Relaxed point defects in Ga2SbAs (P-4m2)

Each is one defect in a periodic cell, named by the atoms that it adds and removes. Nearby atoms may have rearranged, and its site needn't be the most stable one. Unless it was free, the lattice is the bulk crystal's, which may come from another functional.

One interstitial As atom (As13Ga24Sb12, atomic moments summing to 0.5 μB), loosely relaxed in r2SCAN+rVV10:
49
Lattice="-4.1569 -8.3137 -5.8799 4.1569 -8.3137 5.8799 -8.3137 4.1569 5.8799" pbc="T T T"
As -6.569 -6.275 -2.887
As -3.096 -6.624 -2.325
Ga -6.262 -8.359 -1.553
Ga -6.312 -4.186 -1.553
Ga -2.031 -3.844 -1.563
Ga -2.047 -12.517 -1.514
Ga -2.149 -8.65 -1.473
Sb -4.153 -4.229 -0.061
Sb 0.021 -12.542 0.087
Sb -4.233 -8.481 0.117
Sb -8.307 -8.341 0.053
Sb -8.335 -4.151 0.098
Sb -0.065 -0.051 0.05
Ga -0.027 -6.263 1.538
Ga -4.073 -2.158 1.54
Ga -7.953 -2.028 1.546
Ga -0.419 -14.644 1.606
Ga -0.073 -10.404 1.575
Ga -8.271 -6.265 1.614
Ga -4.151 -6.306 1.551
Ga 0.016 -2.146 1.595
Ga -4.27 -10.523 1.663
As -10.007 -1.072 2.309
As -2.144 -10.431 2.944
As 1.99 -10.166 2.939
As -10.375 -6.384 2.93
As -2.069 -6.229 2.897
As 2.038 -6.195 2.939
As -2.041 -2.115 2.946
As -6.31 -10.443 3.027
As -6.203 -6.28 2.976
As -6.039 -2.105 3.013
Ga -2.02 -8.307 4.204
Ga 2.031 -8.178 4.328
Ga -6.204 -4.203 4.326
Ga -2.069 -4.178 4.3
Ga -6.206 -0.007 4.333
Ga -6.281 -12.477 4.404
Ga -6.2 -8.364 4.366
Sb -4.022 -8.281 5.809
Sb -8.331 -4.192 5.846
Sb -0.037 -8.349 5.898
Sb -4.138 -4.173 5.904
Sb -0.018 -4.226 5.9
Sb -8.3 -0.029 5.868
Ga -0.252 -6.284 7.464
Ga -4.253 -6.246 7.466
Ga -4.193 -2.108 7.487
As -2.229 -6.237 8.894

One interstitial Sb atom (As12Ga24Sb13, charge -3), loosely relaxed in r2SCAN+rVV10:
49
Lattice="-4.1569 -8.3137 -5.8799 4.1569 -8.3137 5.8799 -8.3137 4.1569 5.8799" pbc="T T T"
As -2.082 -10.365 -2.794
As -6.323 -6.243 -2.733
As -1.967 -6.148 -2.668
Ga -1.872 -8.285 -1.51
Ga -1.899 -4.022 -1.459
Ga -6.232 -8.338 -1.446
Ga -6.372 -4.116 -1.425
Ga -1.731 -13.099 -1.217
Sb -3.997 -12.52 -0.042
Sb -4.041 -8.292 -0.007
Sb -4.114 -4.096 -0.036
Sb -8.324 -8.283 0.086
Sb -8.461 -4.128 0.1
Sb 0.099 -3.907 0.177
Ga 0.04 -6.141 1.423
Ga -4.056 -10.413 1.508
Ga -4.095 -6.169 1.514
Ga -4.161 -2.055 1.581
Ga -8.386 -2.024 1.64
Ga -8.343 -6.181 1.68
Ga 0.085 -1.772 1.751
Ga -0.044 -11.479 1.909
Ga 0.013 -13.868 2.274
As -6.145 -10.454 2.826
As -6.124 -6.201 2.858
As -2.01 -6.232 2.878
As -6.243 -2.051 2.946
As -2.055 -10.442 2.965
As -2.078 -2.033 2.97
Ga 1.954 -8.466 3.944
Ga -6.173 -12.601 4.125
Ga -6.298 -8.416 4.306
Ga -2.044 -8.315 4.259
Ga -1.953 -4.18 4.258
Ga -6.249 -4.148 4.267
Ga -6.235 0.004 4.336
Sb -8.358 -7.037 5.218
Sb -8.034 -10.279 5.71
Sb -4.155 -8.361 5.811
Sb 0.086 -8.351 5.785
Sb -4.078 -4.176 5.789
Sb -8.179 -4.199 6.038
Ga -4.095 -6.278 7.355
Ga 0.112 -6.292 7.396
Ga -4.101 -2.136 7.398
As -6.232 -6.399 8.623
As -1.972 -6.365 8.688
As -6.209 -2.153 8.685
Sb -4.253 -4.645 11.293

One interstitial Sb atom (As12Ga24Sb13, charge -1), relaxed in r2SCAN+rVV10:
49
Lattice="-4.1569 -8.3137 -5.8799 4.1569 -8.3137 5.8799 -8.3137 4.1569 5.8799" pbc="T T T"
Sb -4.124 -8.372 -5.824
As -6.259 -6.218 -2.989
As -2.155 -5.9 -3.001
As -3.296 -10.772 -2.239
Ga -6.12 -4.085 -1.73
Ga -2.149 -12.717 -1.57
Ga -6.246 -8.307 -1.63
Ga -1.967 -7.854 -1.568
Ga -2.091 -3.919 -1.64
Sb -4.096 -8.337 -0.113
Sb -0.042 -4.18 -0.058
Sb -8.122 -4.083 -0.128
Sb -8.266 -8.273 0.01
Sb -4.137 -4.141 -0.034
Ga -0.046 -14.506 1.494
Ga -4.114 -10.402 1.518
Ga -0.009 -10.354 1.468
Ga -4.001 -6.27 1.488
Ga -7.828 -6.176 1.472
Ga 0.084 -6.228 1.545
Ga -8.388 -2.05 1.545
Ga -4.4 -2.072 1.52
Ga -0.377 -2.22 1.561
Sb -10.039 -5.185 2.221
As -6.168 -10.374 2.946
As -2.027 -10.307 2.858
As -1.974 -6.191 2.897
As -2.406 -2.072 2.913
As -5.947 -6.214 2.972
As -6.359 -2.039 2.96
Ga -6.18 -12.468 4.34
Ga -6.171 -8.299 4.297
Ga 2.152 -8.267 4.305
Ga -2.03 -8.249 4.256
Ga -6.176 -4.117 4.289
Ga -2.047 -4.12 4.288
Ga -6.241 0.039 4.353
Sb -8.332 -8.277 5.77
Sb -8.255 -4.102 5.843
Sb -4.1 -8.28 5.867
Sb 0.019 -8.316 5.853
Sb -4.108 -4.131 5.877
Sb -0.036 -4.282 5.989
Ga -4.163 -6.205 7.443
Ga -4.058 -2.054 7.437
Ga -0.09 -6.321 7.521
As -6.262 -6.09 8.751
As -6.158 -2.153 8.752
As -2.13 -6.239 8.872

One interstitial Sb atom (As12Ga24Sb13, charge +1), loosely relaxed in r2SCAN+rVV10:
49
Lattice="-4.1569 -8.3137 -5.8799 4.1569 -8.3137 5.8799 -8.3137 4.1569 5.8799" pbc="T T T"
As -6.492 -6.3 -2.911
Sb -2.592 -6.445 -2.762
Ga -2.044 -12.518 -1.56
Ga -6.258 -8.377 -1.572
Ga -6.315 -4.215 -1.59
Ga -2.025 -8.63 -1.434
Ga -2.16 -3.974 -1.378
Sb -4.182 -8.382 0.023
Sb -8.377 -4.152 -0.001
Sb -0.004 -4.18 0.045
Sb -0.1 -0.055 0.01
Sb -4.28 -4.169 0.076
Ga -0.44 -14.591 1.467
Ga -7.761 -2.149 1.5
Ga -4.238 -10.46 1.572
Ga -0.031 -10.438 1.579
Ga -4.126 -6.291 1.576
Ga -0.012 -6.261 1.581
Ga -8.285 -6.234 1.558
Ga -3.998 -2.099 1.608
Ga 0.054 -2.113 1.603
As -9.339 -0.506 2.215
As -2.128 -10.482 2.894
As -6.304 -10.425 2.919
As -10.345 -6.35 2.931
As -6.221 -6.26 2.904
As 2.058 -6.223 2.942
As 1.967 -10.278 3.006
As -2.066 -6.299 2.954
As -1.98 -2.149 2.976
As -5.951 -2.111 3.058
Ga -1.941 -8.434 4.219
Ga -6.275 -8.349 4.225
Ga -6.34 -12.434 4.338
Ga 2 -8.226 4.307
Ga -6.178 -4.238 4.314
Ga -2.055 -4.224 4.326
Ga -6.264 -0.001 4.328
Sb -4.121 -8.237 5.678
Sb -8.289 -8.346 5.888
Sb -0.01 -8.328 5.94
Sb -8.244 -4.198 5.912
Sb -4.136 -4.159 5.9
Sb 0.015 -4.207 5.883
Sb -4.167 0.003 5.887
Ga -4.209 -2.072 7.433
Ga -4.246 -6.216 7.482
Ga -0.206 -6.239 7.478
As -2.207 -6.233 8.877

One interstitial Sb atom (As12Ga24Sb13, charge -2, atomic moments summing to 0.5 μB), loosely relaxed in r2SCAN+rVV10:
49
Lattice="-4.1569 -8.3137 -5.8799 4.1569 -8.3137 5.8799 -8.3137 4.1569 5.8799" pbc="T T T"
As -2.057 -10.378 -2.869
As -6.295 -6.257 -2.771
As -1.998 -6.218 -2.776
Ga -1.932 -12.621 -1.563
Ga -6.206 -8.345 -1.472
Ga -1.911 -8.303 -1.496
Ga -1.928 -4.11 -1.502
Ga -6.326 -4.15 -1.433
Sb -4.032 -12.522 -0.02
Sb -4.061 -8.322 0.014
Sb -4.097 -4.117 -0.021
Sb -8.301 -8.332 0.056
Sb -8.411 -4.152 0.087
Ga -4.063 -10.434 1.54
Ga -4.057 -6.193 1.522
Ga 0.059 -6.173 1.502
Ga -8.3 -6.238 1.62
Ga -4.15 -2.075 1.586
Ga -8.358 -2.043 1.608
Ga 0.022 -2.001 1.745
Ga -0.028 -11.43 1.987
Ga 0 -13.848 2.153
As -6.116 -6.195 2.848
As -6.144 -10.467 2.861
As -2.001 -6.236 2.922
As -6.237 -2.053 2.932
As -2.068 -10.446 2.997
As -2.094 -2.077 3.004
Ga 2.036 -8.465 4.099
Ga -6.175 -12.603 4.178
Ga -6.225 -8.353 4.227
Ga -2.03 -8.321 4.279
Ga -1.996 -4.195 4.318
Ga -6.245 -4.128 4.267
Ga -6.208 0.009 4.311
Sb -8.264 -7.004 5.308
Sb -8.212 -10.117 5.519
Sb -8.335 3.747 5.61
Sb -4.143 -8.352 5.82
Sb 0.079 -8.359 5.824
Sb -4.114 -4.181 5.83
Sb -8.196 -4.18 6.015
Sb -8.224 0.131 5.995
Ga -4.12 -6.279 7.382
Ga 0.114 -6.298 7.411
Ga -4.107 -2.141 7.432
As -6.212 -6.368 8.699
As -1.99 -6.332 8.696
As -6.197 -2.16 8.75

One interstitial Sb atom (As12Ga24Sb13, atomic moments summing to 0.5 μB), loosely relaxed in r2SCAN+rVV10:
49
Lattice="-4.1569 -8.3137 -5.8799 4.1569 -8.3137 5.8799 -8.3137 4.1569 5.8799" pbc="T T T"
As -6.642 -6.28 -2.891
Sb -3.078 -6.6 -2.377
Ga -6.27 -8.356 -1.556
Ga -6.333 -4.19 -1.551
Ga -2.045 -12.513 -1.518
Ga -1.968 -3.85 -1.538
Ga -2.102 -8.73 -1.342
Sb -4.148 -4.244 -0.079
Sb -0.102 -0.053 0.041
Sb 0.027 -12.517 0.066
Sb -4.251 -8.507 0.142
Sb -8.311 -8.333 0.06
Sb -8.353 -4.137 0.105
Ga -0.578 -14.607 1.5
Ga -4.069 -2.171 1.544
Ga -7.931 -2.009 1.542
Ga -0.075 -10.416 1.595
Ga -8.282 -6.252 1.618
Ga -4.156 -6.309 1.554
Ga -0.023 -6.247 1.551
Ga 0.017 -2.116 1.623
Ga -4.295 -10.56 1.676
As -9.909 -0.88 2.22
As -2.158 -10.443 2.933
As -2.067 -6.221 2.892
As 2.033 -6.186 2.947
As -6.331 -10.458 3.029
As 1.968 -10.171 2.96
As -10.376 -6.375 2.954
As -6.21 -6.283 2.97
As -6.032 -2.115 3.016
As -2.045 -2.118 2.956
Ga -2.001 -8.312 4.169
Ga 2.009 -8.177 4.316
Ga -6.188 -4.215 4.321
Ga -2.078 -4.181 4.313
Ga -6.207 -0.017 4.336
Ga -6.306 -12.483 4.414
Ga -6.19 -8.374 4.353
Sb -3.997 -8.275 5.764
Sb -0.048 -8.363 5.898
Sb -8.276 -4.194 5.896
Sb -4.142 -4.18 5.918
Sb -0.02 -4.245 5.898
Sb -8.271 -0.006 5.913
Ga -4.289 -6.27 7.466
Ga -0.32 -6.301 7.462
Ga -4.206 -2.106 7.485
As -2.276 -6.249 8.905
